Relaxed structures: In0.75Ga0.25As0.4375P0.5625/In0.75Al0.25As0.1875P0.8125 on In0.75Al0.25As0.1875P0.8125(001)

Each layer is strained to the substrate's lattice, and an alloy is one quasirandom cell.

Bulk In0.75Ga0.25As0.4375P0.5625, strained in its (001) plane (7 As, 4 Ga, 12 In and 9 P atoms), relaxed in r2SCAN+rVV10:
32
Lattice="8.2265 0 0 0 8.2265 0 0 0 11.8149" pbc="T T T"
In 4.182 4.157 0.714
In 4.141 8.179 0.671
In 8.163 4.176 0.819
In 8.211 8.167 0.777
As 2.087 4.205 2.283
P 6.14 4.209 2.32
As 2.081 8.132 2.316
As 6.153 8.14 2.349
Ga 6.127 6.105 3.722
In 2.038 2.075 3.81
In 6.179 2.125 3.762
Ga 2.1 6.148 3.751
P 4.125 6.144 5.032
As 8.215 6.065 5.107
P 4.135 2.064 5.225
P 8.193 2.173 5.312
In 4.127 4.16 6.628
In 4.18 8.163 6.576
In 8.159 8.213 6.629
Ga 8.203 4.131 6.671
P 1.968 4.124 7.994
As 2.076 0.004 8.086
P 6.246 4.214 8.081
P 6.148 8.121 8.172
In 6.147 2.075 9.524
Ga 6.146 6.147 9.499
In 2.082 2.133 9.574
In 2.084 6.107 9.558
P 4.234 6.138 10.93
As 8.114 6.155 10.958
P 4.131 2.08 11.072
As 8.212 2.073 11.114

Bulk In0.75Al0.25As0.1875P0.8125, strained in its (001) plane (4 Al, 3 As, 12 In and 13 P atoms), relaxed in r2SCAN+rVV10:
32
Lattice="8.2265 0 0 0 8.2265 0 0 0 11.6074" pbc="T T T"
In 4.14 0.022 0.672
In 8.2 0.022 0.674
Al 0.009 4.098 0.707
Al 4.107 4.099 0.701
P 2.057 4.113 1.992
P 6.172 4.096 1.968
P 6.18 0.006 2.174
As 2.047 8.225 2.208
In 6.188 2.112 3.572
In 2.034 2.158 3.633
In 2.035 6.065 3.638
In 6.189 6.106 3.572
P 4.131 2.071 5.042
P 8.202 2.173 5.132
P 4.125 6.154 5.065
P 8.212 6.053 5.154
In 4.132 0.013 6.529
In 8.208 0.013 6.529
In 4.142 4.1 6.534
Al 8.19 4.099 6.518
P 6.273 4.112 7.896
As 1.952 4.012 7.973
P 6.169 8.224 8.039
As 2.058 0.101 8.129
In 6.189 6.109 9.45
Al 2.043 2.118 9.533
In 6.188 2.114 9.451
In 2.044 6.114 9.523
P 0.082 2.172 10.898
P 4.036 2.182 10.872
P 4.138 6.053 10.958
P 8.206 6.061 10.985

A superlattice of the two layers (6 Al, 15 As, 6 Ga, 36 In and 33 P atoms), relaxed in r2SCAN:
96
Lattice="8.2265 0 0 0 8.2265 0 0 0 35.1361" pbc="T T T"
In 0 8.183 0.717
In 4.158 4.143 0.804
In 8.178 4.158 0.803
In 4.113 8.199 0.753
As 2.055 4.19 2.337
P 6.167 4.208 2.332
As 6.188 8.142 2.341
As 2.037 8.149 2.353
Ga 6.143 6.11 3.727
In 6.195 2.121 3.774
Ga 2.081 6.153 3.774
In 2.02 2.072 3.866
P 4.128 6.149 5.033
As 8.209 6.067 5.141
P 4.145 2.064 5.237
P 8.18 2.174 5.357
In 4.13 4.164 6.641
In 4.182 8.163 6.591
Ga 8.198 4.135 6.705
In 8.156 8.211 6.661
P 1.97 4.126 8.018
As 2.079 0.004 8.104
P 6.244 4.217 8.11
P 6.145 8.122 8.195
Ga 6.149 6.153 9.522
In 2.077 2.13 9.597
In 6.152 2.073 9.551
In 2.081 6.112 9.583
P 4.236 6.142 10.941
As 8.111 6.168 10.992
P 4.131 2.076 11.085
As 8.212 2.059 11.154
In 4.188 4.157 12.529
In 4.146 8.176 12.497
In 8.157 4.177 12.654
In 8.208 8.162 12.66
As 2.099 4.215 14.089
P 6.129 4.207 14.149
As 2.113 8.117 14.165
As 6.122 8.136 14.216
In 2.08 2.089 15.608
In 6.146 2.136 15.612
Ga 2.13 6.124 15.597
Ga 6.1 6.085 15.575
As 8.221 6.049 16.895
P 4.122 6.052 16.955
P 4.115 2.158 17.124
P 8.224 2.168 17.066
Al 0.003 4.107 18.421
Al 4.112 4.142 18.414
In 4.156 8.179 18.408
In 8.183 8.217 18.369
P 2.056 4.139 19.698
P 6.172 4.145 19.69
As 2.035 8.21 19.906
P 6.19 8.204 19.907
In 6.184 2.119 21.259
In 2.038 2.158 21.319
In 6.195 6.111 21.332
In 2.029 6.072 21.363
P 4.131 2.076 22.742
P 8.203 2.177 22.824
P 4.116 6.156 22.795
P 8.221 6.057 22.893
In 4.129 0.023 24.244
In 8.211 0.026 24.245
Al 8.19 4.093 24.229
In 4.14 4.095 24.253
P 6.277 4.111 25.608
As 1.949 4.006 25.687
As 2.056 0.103 25.849
P 6.17 8.224 25.753
Al 2.04 2.12 27.248
In 6.194 2.113 27.161
In 2.04 6.108 27.237
In 6.196 6.108 27.168
P 0.083 2.173 28.615
P 4.038 2.191 28.566
P 4.138 6.046 28.67
P 8.209 6.061 28.718
In 4.135 0.033 29.96
In 8.207 0.031 30.011
Al 0.008 4.09 30.04
Al 4.109 4.089 30.019
P 2.064 4.093 31.32
P 6.165 4.073 31.301
As 2.073 0.016 31.525
P 6.156 0.031 31.474
In 6.158 6.124 32.843
In 6.167 2.099 32.935
In 2.066 6.069 32.928
In 2.058 2.155 32.989
P 4.136 6.14 34.387
P 8.202 6.132 34.355
P 4.13 2.086 34.462
P 8.209 2.092 34.458
